Relaxed structures: Fm-3m Al(110) on Fm-3m Na2S(110)

8 cells of Al(110) on 3 of Na2S(110), with [001] along [1-1-2]; the film is strained by −0.3% and −0.3% in the plane and +0.5% along its normal. The learned potential PET-MAD placed the film on the substrate, for up to three pairs of terminations. DFT then relaxed up to 6 Å on each side of the interface, with the rest of the substrate held and the rest of the film rigid, and the same atoms of each slab alone.

The interface (Al72Na48S24), relaxed in r2SCAN+rVV10:
144
Lattice="4.5791 6.4759 0 -9.1583 6.4759 0 0 0 43.2" pbc="T T F"
Na 0.003 1.747 6.738
Na -4.575 4.723 6.745
Na 0.004 4.723 6.745
Na -4.576 8.223 6.738
Na 0.003 8.223 6.738
Na -4.575 11.199 6.745
S -2.285 3.237 6.766
S -6.864 9.713 6.766
S -2.285 9.713 6.766
S 0 0.001 8.919
S -4.579 6.477 8.919
S 0 6.477 8.919
Na -2.289 1.627 8.999
Na -2.29 4.849 8.996
Na 2.289 4.849 8.996
Na -6.868 8.103 8.999
Na -2.289 8.103 8.999
Na -2.29 11.325 8.996
Na 0 1.619 11.267
S -2.29 3.238 11.267
S 2.29 3.238 11.267
Na -4.579 4.857 11.267
Na 0 4.857 11.267
Na -4.579 8.095 11.267
Na 0 8.095 11.267
S -2.29 9.714 11.267
Na -4.579 11.333 11.267
S 0 0 13.557
Na -2.29 1.619 13.557
Na -6.869 4.857 13.557
Na -2.29 4.857 13.557
Na 2.29 4.857 13.557
S -4.579 6.476 13.557
S 0 6.476 13.557
Na -6.869 8.095 13.557
Na -2.29 8.095 13.557
Na 0 1.619 15.847
S -2.29 3.238 15.847
S 2.29 3.238 15.847
Na -4.579 4.857 15.847
Na 0 4.857 15.847
Na -4.579 8.095 15.847
Na 0 8.095 15.847
S -2.29 9.714 15.847
Na -4.579 11.333 15.847
S 0 0 18.136
Na -2.29 1.619 18.136
Na -6.869 4.857 18.136
Na -2.29 4.857 18.136
Na 2.29 4.857 18.136
S -4.579 6.476 18.136
S 0 6.476 18.136
Na -6.869 8.095 18.136
Na -2.29 8.095 18.136
Na -0.056 1.564 20.419
S 2.223 3.2 20.443
S -2.222 3.276 20.442
Na -4.568 4.822 20.386
Na 0.058 4.914 20.422
Na -4.589 8.13 20.387
Na 0.046 8.195 20.421
S -2.289 9.713 20.382
Na -4.624 11.233 20.421
Na -2.17 5.046 22.555
S -4.578 6.476 22.628
Na -6.988 7.904 22.555
Na -6.752 4.806 22.721
S 0.016 6.823 22.732
Na -2.403 8.144 22.72
S -4.592 12.601 22.733
Na -2.054 1.742 22.955
Na 2.058 4.731 22.955
Al -4.575 6.473 25.032
Al -0.048 7.841 25.003
Al -4.524 11.582 25.004
Al 0.004 3.236 25.297
Al -2.285 9.712 25.297
Al -2.272 4.806 25.439
Al -6.878 8.141 25.44
Al 2.293 6.474 25.526
Al -4.588 4.005 26.494
Al -6.84 5.679 26.521
Al -2.309 7.269 26.522
Al -4.561 8.942 26.493
Al -2.359 2.399 26.597
Al 2.367 4.073 26.597
Al 0.006 0.831 26.673
Al 0.002 5.64 26.673
Al -4.574 6.473 27.991
Al -0.022 8.103 28.031
Al -2.285 9.711 28.027
Al -4.547 11.319 28.031
Al 0.005 3.235 28.08
Al -2.312 4.855 28.11
Al -6.838 8.091 28.111
Al 2.294 6.473 28.162
Al 0.016 0.803 29.49
Al -2.293 2.437 29.484
Al 2.304 4.032 29.484
Al -4.589 4.051 29.454
Al -6.855 5.654 29.461
Al -0.006 5.666 29.49
Al -2.293 7.291 29.461
Al -4.559 8.894 29.454
Al 0.006 3.234 30.955
Al -2.284 4.853 30.955
Al -4.574 6.472 30.955
Al 2.295 6.472 30.955
Al -6.863 8.091 30.955
Al 0.006 8.091 30.955
Al -2.284 9.71 30.955
Al -4.573 11.329 30.955
Al 0.008 0.803 32.397
Al -2.282 2.422 32.397
Al -4.571 4.041 32.397
Al 2.297 4.041 32.397
Al -6.861 5.66 32.397
Al 0.008 5.66 32.397
Al -2.282 7.279 32.397
Al -4.571 8.898 32.397
Al 0.01 3.23 33.773
Al -2.279 4.849 33.773
Al -4.569 6.468 33.773
Al 2.3 6.468 33.773
Al -6.858 8.087 33.773
Al 0.01 8.087 33.773
Al -2.279 9.706 33.773
Al -4.569 11.325 33.773
Al 0.011 0.801 35.246
Al -2.279 2.42 35.246
Al -4.568 4.038 35.246
Al 2.3 4.039 35.246
Al -6.858 5.657 35.246
Al 0.011 5.657 35.246
Al -2.279 7.276 35.246
Al -4.568 8.895 35.246
Al 0.014 3.23 36.575
Al -2.276 4.849 36.575
Al -4.565 6.468 36.575
Al 2.304 6.468 36.575
Al -6.855 8.087 36.575
Al 0.014 8.087 36.575
Al -2.276 9.706 36.575
Al -4.565 11.325 36.575

The strained slab of Fm-3m Al(110) alone (Al72), relaxed in r2SCAN+rVV10:
72
Lattice="4.5791 6.4759 0 -9.1583 6.4759 0 0 0 25.6" pbc="T T F"
Al 0.004 3.238 7.154
Al -2.286 4.857 7.154
Al -4.576 6.476 7.154
Al 2.293 6.476 7.154
Al -6.865 8.095 7.154
Al 0.004 8.095 7.154
Al -2.286 9.714 7.154
Al -4.575 11.333 7.154
Al 0.004 0.81 8.449
Al -2.286 2.429 8.449
Al -4.576 4.048 8.449
Al 2.293 4.048 8.449
Al -6.865 5.667 8.449
Al 0.004 5.667 8.449
Al -2.286 7.286 8.449
Al -4.575 8.905 8.449
Al 0.004 3.239 9.922
Al -2.286 4.858 9.922
Al -4.576 6.477 9.922
Al 2.293 6.477 9.922
Al -6.865 8.095 9.922
Al 0.004 8.095 9.922
Al -2.286 9.714 9.922
Al -4.576 11.334 9.922
Al 0.003 0.81 11.321
Al -2.286 2.429 11.321
Al -4.576 4.048 11.32
Al 2.293 4.048 11.32
Al -6.865 5.667 11.321
Al 0.003 5.667 11.32
Al -2.286 7.286 11.321
Al -4.576 8.905 11.32
Al 0.003 3.239 12.791
Al -2.287 4.858 12.791
Al -4.576 6.477 12.791
Al 2.292 6.477 12.791
Al -6.866 8.096 12.791
Al 0.003 8.096 12.791
Al -2.287 9.715 12.791
Al -4.576 11.334 12.791
Al 0.005 0.808 14.233
Al -2.285 2.427 14.233
Al -4.574 4.046 14.233
Al 2.295 4.046 14.233
Al -6.864 5.665 14.233
Al 0.005 5.665 14.233
Al -2.285 7.284 14.233
Al -4.574 8.903 14.233
Al 0.008 3.236 15.61
Al -2.282 4.854 15.61
Al -4.572 6.473 15.61
Al 2.297 6.473 15.61
Al -6.861 8.092 15.61
Al 0.008 8.092 15.61
Al -2.282 9.711 15.61
Al -4.572 11.33 15.61
Al 0.008 0.806 17.082
Al -2.281 2.425 17.082
Al -4.571 4.044 17.082
Al 2.298 4.044 17.082
Al -6.861 5.663 17.082
Al 0.008 5.663 17.082
Al -2.281 7.282 17.082
Al -4.571 8.9 17.082
Al 0.011 3.235 18.411
Al -2.278 4.854 18.411
Al -4.568 6.473 18.411
Al 2.301 6.473 18.411
Al -6.857 8.092 18.411
Al 0.011 8.092 18.411
Al -2.278 9.711 18.411
Al -4.568 11.33 18.411
